Relaxed structures from a DFT study of CH3CH2CH2N(CH3)CH3 adsorbed on Ni/Si-terminated NiSi(111)

They can include metastable forms and reference structures, such as a clean host or a free molecule. Learned potentials proposed many of the starting structures, and made any amorphous part.

A slab (C5H13NNi42Si48), relaxed in rev-vdW-DF2 with the first 51 atoms held:
109
Lattice="12.2077 0 0 -3.6401 9.4845 0 0 0 25" pbc="T T F"
Si 10.925 0.632 6
Si 5.643 3.794 6
Si 0.36 6.955 6
Ni 10.224 2.833 6.214
Ni 4.942 5.995 6.214
Ni -0.341 9.156 6.214
Si 5.426 0.475 6.349
Si 0.144 3.637 6.349
Si 7.069 6.798 6.349
Si 1.746 1.488 6.425
Si 8.671 4.65 6.425
Si 3.389 7.811 6.425
Ni 3.874 2.291 6.56
Ni -1.409 5.453 6.56
Ni 5.516 8.614 6.56
Si 8.455 1.331 6.774
Si 3.172 4.492 6.774
Si -2.11 7.654 6.774
Ni 6.365 2.25 7.511
Ni 1.083 5.412 7.511
Ni 8.008 8.573 7.511
Ni -0.119 1.743 7.78
Ni 6.806 4.905 7.78
Ni 1.523 8.066 7.78
Si 9.998 2.662 8.517
Si 4.716 5.824 8.517
Si -0.567 8.985 8.517
Ni 2.372 1.702 8.731
Ni 9.297 4.863 8.731
Ni 4.015 8.025 8.731
Si 6.102 0.357 8.942
Si 4.499 2.505 8.866
Si 0.82 3.518 8.942
Si -0.783 5.667 8.866
Si 7.745 6.68 8.942
Si 6.142 8.828 8.866
Ni 8.229 1.16 9.077
Ni 2.947 4.321 9.077
Ni -2.336 7.483 9.077
Si 0.603 0.2 9.291
Si 7.528 3.361 9.291
Si 2.246 6.522 9.291
Ni 10.721 1.119 10.028
Ni 5.438 4.28 10.028
Ni 0.156 7.441 10.028
Ni 4.236 0.612 10.296
Ni -1.046 3.773 10.296
Ni 5.879 6.934 10.296
Si 2.147 1.531 11.033
Si 9.072 4.692 11.033
Si 3.789 7.854 11.033
Ni 6.727 0.552 11.214
Ni 1.449 3.721 11.225
Ni 8.345 6.891 11.271
Si 8.858 1.345 11.41
Si 3.589 4.524 11.427
Si -1.711 7.661 11.414
Si 5.169 2.365 11.482
Si -0.112 5.526 11.496
Si 6.803 8.707 11.456
Ni 0.38 0.009 11.579
Ni 7.304 3.164 11.571
Ni 2.026 6.331 11.581
Si -0.31 2.232 11.79
Si 6.603 5.377 11.77
Si 1.325 8.547 11.794
Ni 9.779 3.139 12.53
Ni -0.792 9.457 12.532
Ni 4.468 6.313 12.636
Ni 3.283 2.6 12.847
Ni -2.002 5.77 12.865
Ni 4.932 8.945 12.862
Si 6.539 0.288 13.594
Si 1.274 3.472 13.624
Ni 5.731 2.515 13.707
Ni 0.416 5.688 13.729
Si 8.18 6.58 13.658
Ni 7.387 8.837 13.67
Si 0.953 0.05 13.929
Si 7.869 3.196 13.92
Si 2.534 6.375 13.948
Si 9.53 1.252 13.994
Ni -0.476 1.864 13.984
Si 4.208 4.365 13.997
Ni 6.417 5.013 13.956
Si -1.076 7.569 14.025
Ni 1.123 8.196 13.989
Si 4.19 0.912 14.257
Si -1.1 4.06 14.264
Si 5.853 7.27 14.264
H 4.749 9.432 16.072
H 6.724 4.965 16.248
H 3.532 8.122 16.172
N 5.555 7.478 16.32
H 4.291 5.793 16.41
H 7.044 8.974 16.487
C 4.487 8.489 16.57
H 7.652 7.31 16.678
C 6.823 7.987 16.915
H 4.881 3.435 16.952
C 5.123 6.203 17.008
C 6.199 5.149 17.206
C 5.58 3.843 17.699
H 4.402 8.657 17.656
H 6.359 3.087 17.87
H 6.96 5.499 17.921
H 4.71 6.5 17.989
H 6.7 8.066 18.008
H 5.03 3.986 18.642

A slab (C5H13NNi42Si48), relaxed in rev-vdW-DF2 with the first 51 atoms held:
109
Lattice="12.2077 0 0 -3.6401 9.4845 0 0 0 25" pbc="T T F"
Si 10.925 0.632 6
Si 5.643 3.794 6
Si 0.36 6.955 6
Ni 10.224 2.833 6.214
Ni 4.942 5.995 6.214
Ni -0.341 9.156 6.214
Si 5.426 0.475 6.349
Si 0.144 3.637 6.349
Si 7.069 6.798 6.349
Si 1.746 1.488 6.425
Si 8.671 4.65 6.425
Si 3.389 7.811 6.425
Ni 3.874 2.291 6.56
Ni -1.409 5.453 6.56
Ni 5.516 8.614 6.56
Si 8.455 1.331 6.774
Si 3.172 4.492 6.774
Si -2.11 7.654 6.774
Ni 6.365 2.25 7.511
Ni 1.083 5.412 7.511
Ni 8.008 8.573 7.511
Ni -0.119 1.743 7.78
Ni 6.806 4.905 7.78
Ni 1.523 8.066 7.78
Si 9.998 2.662 8.517
Si 4.716 5.824 8.517
Si -0.567 8.985 8.517
Ni 2.372 1.702 8.731
Ni 9.297 4.863 8.731
Ni 4.015 8.025 8.731
Si 6.102 0.357 8.942
Si 4.499 2.505 8.866
Si 0.82 3.518 8.942
Si -0.783 5.667 8.866
Si 7.745 6.68 8.942
Si 6.142 8.828 8.866
Ni 8.229 1.16 9.077
Ni 2.947 4.321 9.077
Ni -2.336 7.483 9.077
Si 0.603 0.2 9.291
Si 7.528 3.361 9.291
Si 2.246 6.522 9.291
Ni 10.721 1.119 10.028
Ni 5.438 4.28 10.028
Ni 0.156 7.441 10.028
Ni 4.236 0.612 10.296
Ni -1.046 3.773 10.296
Ni 5.879 6.934 10.296
Si 2.147 1.531 11.033
Si 9.072 4.692 11.033
Si 3.789 7.854 11.033
Ni 1.446 3.714 11.213
Ni 8.372 6.882 11.225
Ni 6.702 0.569 11.271
Si 8.854 1.338 11.415
Si 3.575 4.511 11.41
Si -1.696 7.684 11.423
Si 5.161 2.386 11.452
Si -0.111 5.525 11.486
Si 6.813 8.688 11.496
Ni 0.385 0.008 11.583
Ni 7.306 3.171 11.577
Ni 2.021 6.33 11.58
Si -0.317 2.225 11.795
Si 6.612 5.393 11.791
Si 1.32 8.54 11.77
Ni 9.774 3.133 12.531
Ni 4.492 6.303 12.538
Ni -0.815 9.472 12.633
Ni -2 5.76 12.847
Ni 3.29 2.623 12.856
Ni 4.923 8.933 12.865
Si 1.259 3.453 13.594
Si 8.197 6.631 13.624
Si 6.534 0.249 13.66
Ni 5.747 2.515 13.662
Ni 0.445 5.677 13.717
Ni 7.342 8.849 13.729
Si 7.878 3.212 13.927
Si 2.583 6.36 13.942
Si 0.894 0.047 13.951
Si 9.491 1.247 14.024
Ni -0.516 1.871 13.99
Si 4.244 4.412 13.995
Ni 6.446 5.024 13.985
Si -1.074 7.525 13.991
Ni 1.133 8.169 13.955
Si 4.214 0.948 14.252
Si -1.093 4.07 14.257
Si 5.826 7.222 14.264
H 1.984 1.855 15.999
H 3.243 3.102 16.069
N 3.936 1.135 16.301
H 5.534 2.526 16.479
H -1.102 9.038 16.548
H 6.006 0.807 16.612
C 2.882 2.179 16.551
H 0.615 8.546 16.595
C 5.244 1.548 16.886
C -0.102 9.319 16.905
H 0.568 3.31 17.454
H 1.866 4.514 17.548
H 5.159 1.597 17.982
C 2.512 2.478 18
C 1.469 3.6 18.015
H -0.104 9.407 18.002
H 2.096 1.583 18.491
H 3.396 2.788 18.579
H 1.168 3.844 19.043

A slab (C5H13NNi42Si48), relaxed in rev-vdW-DF2 with the first 51 atoms held:
109
Lattice="12.2077 0 0 -3.6401 9.4845 0 0 0 25" pbc="T T F"
Si 10.925 0.632 6
Si 5.643 3.794 6
Si 0.36 6.955 6
Ni 10.224 2.833 6.214
Ni 4.942 5.995 6.214
Ni -0.341 9.156 6.214
Si 5.426 0.475 6.349
Si 0.144 3.637 6.349
Si 7.069 6.798 6.349
Si 1.746 1.488 6.425
Si 8.671 4.65 6.425
Si 3.389 7.811 6.425
Ni 3.874 2.291 6.56
Ni -1.409 5.453 6.56
Ni 5.516 8.614 6.56
Si 8.455 1.331 6.774
Si 3.172 4.492 6.774
Si -2.11 7.654 6.774
Ni 6.365 2.25 7.511
Ni 1.083 5.412 7.511
Ni 8.008 8.573 7.511
Ni -0.119 1.743 7.78
Ni 6.806 4.905 7.78
Ni 1.523 8.066 7.78
Si 9.998 2.662 8.517
Si 4.716 5.824 8.517
Si -0.567 8.985 8.517
Ni 2.372 1.702 8.731
Ni 9.297 4.863 8.731
Ni 4.015 8.025 8.731
Si 6.102 0.357 8.942
Si 4.499 2.505 8.866
Si 0.82 3.518 8.942
Si -0.783 5.667 8.866
Si 7.745 6.68 8.942
Si 6.142 8.828 8.866
Ni 8.229 1.16 9.077
Ni 2.947 4.321 9.077
Ni -2.336 7.483 9.077
Si 0.603 0.2 9.291
Si 7.528 3.361 9.291
Si 2.246 6.522 9.291
Ni 10.721 1.119 10.028
Ni 5.438 4.28 10.028
Ni 0.156 7.441 10.028
Ni 4.236 0.612 10.296
Ni -1.046 3.773 10.296
Ni 5.879 6.934 10.296
Si 2.147 1.531 11.033
Si 9.072 4.692 11.033
Si 3.789 7.854 11.033
Ni 6.725 0.551 11.232
Ni 1.45 3.72 11.226
Ni 8.345 6.889 11.26
Si 8.855 1.344 11.411
Si 3.593 4.523 11.431
Si -1.71 7.661 11.415
Si 5.168 2.365 11.485
Si -0.117 5.524 11.495
Si 6.801 8.707 11.457
Ni 0.381 0.009 11.576
Ni 7.303 3.165 11.575
Ni 2.021 6.324 11.565
Si -0.311 2.231 11.789
Si 6.597 5.375 11.771
Si 1.326 8.545 11.797
Ni 9.775 3.142 12.532
Ni -0.792 9.457 12.532
Ni 4.475 6.315 12.633
Ni 3.284 2.608 12.853
Ni -2.004 5.77 12.865
Ni 4.934 8.94 12.886
Si 6.546 0.272 13.634
Si 1.268 3.467 13.624
Si 8.171 6.567 13.627
Ni 5.734 2.511 13.709
Ni 0.405 5.684 13.73
Ni 7.398 8.836 13.662
Si 0.954 0.05 13.93
Si 7.867 3.214 13.93
Si 2.52 6.36 13.896
Si 9.528 1.256 13.977
Ni -0.478 1.862 13.982
Si 4.209 4.371 14.02
Ni 6.407 5.012 13.962
Si -1.08 7.569 14.031
Ni 1.121 8.191 13.994
Si 4.192 0.91 14.244
Si -1.103 4.056 14.27
Si 5.877 7.275 14.28
H 8.374 7.293 16.123
H 3.528 7.638 16.191
N 5.636 7.416 16.349
H 4.102 5.95 16.414
H 5.042 9.444 16.403
H 6.506 5.51 16.507
H 6.804 9.191 16.503
C 4.254 6.997 16.71
H 8.883 4.931 16.794
C 5.83 8.809 16.829
C 6.591 6.472 17.043
C 8.045 6.916 17.106
C 8.938 5.75 17.529
H -2.22 6.069 17.597
H 4.12 7.094 17.8
H 8.161 7.756 17.811
H 5.76 8.825 17.93
H 6.2 6.324 18.067
H 8.64 5.347 18.51

A slab (C5H13NNi42Si48), relaxed in rev-vdW-DF2 with the first 51 atoms held:
109
Lattice="12.2077 0 0 -3.6401 9.4845 0 0 0 25" pbc="T T F"
Si 10.925 0.632 6
Si 5.643 3.794 6
Si 0.36 6.955 6
Ni 10.224 2.833 6.214
Ni 4.942 5.995 6.214
Ni -0.341 9.156 6.214
Si 5.426 0.475 6.349
Si 0.144 3.637 6.349
Si 7.069 6.798 6.349
Si 1.746 1.488 6.425
Si 8.671 4.65 6.425
Si 3.389 7.811 6.425
Ni 3.874 2.291 6.56
Ni -1.409 5.453 6.56
Ni 5.516 8.614 6.56
Si 8.455 1.331 6.774
Si 3.172 4.492 6.774
Si -2.11 7.654 6.774
Ni 6.365 2.25 7.511
Ni 1.083 5.412 7.511
Ni 8.008 8.573 7.511
Ni -0.119 1.743 7.78
Ni 6.806 4.905 7.78
Ni 1.523 8.066 7.78
Si 9.998 2.662 8.517
Si 4.716 5.824 8.517
Si -0.567 8.985 8.517
Ni 2.372 1.702 8.731
Ni 9.297 4.863 8.731
Ni 4.015 8.025 8.731
Si 6.102 0.357 8.942
Si 4.499 2.505 8.866
Si 0.82 3.518 8.942
Si -0.783 5.667 8.866
Si 7.745 6.68 8.942
Si 6.142 8.828 8.866
Ni 8.229 1.16 9.077
Ni 2.947 4.321 9.077
Ni -2.336 7.483 9.077
Si 0.603 0.2 9.291
Si 7.528 3.361 9.291
Si 2.246 6.522 9.291
Ni 10.721 1.119 10.028
Ni 5.438 4.28 10.028
Ni 0.156 7.441 10.028
Ni 4.236 0.612 10.296
Ni -1.046 3.773 10.296
Ni 5.879 6.934 10.296
Si 2.147 1.531 11.033
Si 9.072 4.692 11.033
Si 3.789 7.854 11.033
Ni 6.728 0.552 11.215
Ni 1.448 3.72 11.225
Ni 8.346 6.892 11.258
Si 8.858 1.348 11.412
Si 3.588 4.524 11.426
Si -1.71 7.663 11.412
Si 5.171 2.364 11.487
Si -0.112 5.526 11.497
Si 6.803 8.708 11.459
Ni 0.379 0.009 11.578
Ni 7.304 3.168 11.58
Ni 2.027 6.331 11.582
Si -0.314 2.232 11.792
Si 6.601 5.378 11.764
Si 1.325 8.548 11.795
Ni 9.774 3.141 12.539
Ni -0.792 9.458 12.532
Ni 4.468 6.314 12.637
Ni 3.282 2.601 12.849
Ni -2.003 5.772 12.862
Ni 4.934 8.944 12.866
Si 6.541 0.291 13.596
Si 1.269 3.472 13.623
Si 8.174 6.581 13.631
Ni 5.729 2.518 13.716
Ni 0.414 5.689 13.73
Ni 7.389 8.842 13.675
Si 0.952 0.058 13.924
Si 7.866 3.207 13.942
Ni 6.413 5.01 13.947
Si 2.534 6.371 13.949
Si 9.523 1.252 13.999
Ni -0.481 1.868 13.986
Si 4.209 4.365 13.996
Si -1.076 7.57 14.02
Ni 1.124 8.195 13.99
Si 4.191 0.911 14.257
Si -1.103 4.065 14.27
Si 5.865 7.269 14.268
H 3.577 8.16 16.062
H 8.196 6.473 16.202
H 4.821 9.443 16.201
N 5.571 7.456 16.318
H 7.17 8.823 16.367
H 4.157 5.898 16.545
C 4.499 8.461 16.576
H 5.855 5.372 16.663
C 5.149 6.168 16.931
C 6.831 7.969 16.979
H -2.661 8.455 16.973
C 7.963 6.969 17.159
C 9.21 7.683 17.682
H 4.321 8.522 17.661
H -2.171 6.971 17.816
H 7.669 6.17 17.859
H 5.101 6.287 18.026
H 6.526 8.361 17.967
H 9.018 8.169 18.651

A slab (C5H13NNi42Si48), relaxed in rev-vdW-DF2 with the first 51 atoms held:
109
Lattice="12.2077 0 0 -3.6401 9.4845 0 0 0 25" pbc="T T F"
Si 10.925 0.632 6
Si 5.643 3.794 6
Si 0.36 6.955 6
Ni 10.224 2.833 6.214
Ni 4.942 5.995 6.214
Ni -0.341 9.156 6.214
Si 5.426 0.475 6.349
Si 0.144 3.637 6.349
Si 7.069 6.798 6.349
Si 1.746 1.488 6.425
Si 8.671 4.65 6.425
Si 3.389 7.811 6.425
Ni 3.874 2.291 6.56
Ni -1.409 5.453 6.56
Ni 5.516 8.614 6.56
Si 8.455 1.331 6.774
Si 3.172 4.492 6.774
Si -2.11 7.654 6.774
Ni 6.365 2.25 7.511
Ni 1.083 5.412 7.511
Ni 8.008 8.573 7.511
Ni -0.119 1.743 7.78
Ni 6.806 4.905 7.78
Ni 1.523 8.066 7.78
Si 9.998 2.662 8.517
Si 4.716 5.824 8.517
Si -0.567 8.985 8.517
Ni 2.372 1.702 8.731
Ni 9.297 4.863 8.731
Ni 4.015 8.025 8.731
Si 6.102 0.357 8.942
Si 4.499 2.505 8.866
Si 0.82 3.518 8.942
Si -0.783 5.667 8.866
Si 7.745 6.68 8.942
Si 6.142 8.828 8.866
Ni 8.229 1.16 9.077
Ni 2.947 4.321 9.077
Ni -2.336 7.483 9.077
Si 0.603 0.2 9.291
Si 7.528 3.361 9.291
Si 2.246 6.522 9.291
Ni 10.721 1.119 10.028
Ni 5.438 4.28 10.028
Ni 0.156 7.441 10.028
Ni 4.236 0.612 10.296
Ni -1.046 3.773 10.296
Ni 5.879 6.934 10.296
Si 2.147 1.531 11.033
Si 9.072 4.692 11.033
Si 3.789 7.854 11.033
Ni 1.446 3.714 11.213
Ni 8.373 6.882 11.225
Ni 6.702 0.569 11.271
Si 8.854 1.338 11.414
Si 3.575 4.512 11.409
Si -1.696 7.685 11.424
Si 5.16 2.386 11.452
Si -0.111 5.525 11.487
Si 6.813 8.688 11.497
Ni 0.385 0.009 11.583
Ni 7.306 3.171 11.577
Ni 2.021 6.33 11.58
Si -0.317 2.225 11.795
Si 6.612 5.393 11.791
Si 1.319 8.54 11.77
Ni 9.774 3.134 12.531
Ni 4.492 6.303 12.538
Ni -0.816 9.473 12.634
Ni -2 5.761 12.847
Ni 3.29 2.624 12.856
Ni 4.922 8.933 12.865
Si 1.258 3.454 13.593
Si 8.197 6.632 13.623
Si 6.534 0.25 13.66
Ni 5.747 2.516 13.662
Ni 0.445 5.678 13.717
Ni 7.341 8.849 13.729
Si 7.878 3.213 13.927
Si 2.583 6.363 13.942
Si 0.893 0.048 13.952
Si 9.49 1.247 14.025
Ni -0.518 1.871 13.989
Si 4.244 4.413 13.994
Ni 6.447 5.025 13.985
Si -1.074 7.526 13.992
Ni 1.133 8.171 13.955
Si 4.215 0.949 14.252
Si -1.093 4.071 14.257
Si 5.826 7.223 14.265
H 1.993 1.872 15.998
H 3.26 3.112 16.07
N 3.938 1.139 16.302
H 5.546 2.518 16.479
H -1.112 9.053 16.547
H 6.006 0.795 16.614
C 2.891 2.191 16.551
H 0.601 8.547 16.593
C 5.248 1.543 16.887
C -0.109 9.325 16.904
H 0.577 3.322 17.458
H 1.877 4.527 17.545
H 5.163 1.593 17.983
C 2.523 2.491 18
C 1.48 3.614 18.015
H -0.111 9.411 18.001
H 2.106 1.598 18.493
H 3.408 2.802 18.578
H 1.182 3.86 19.044
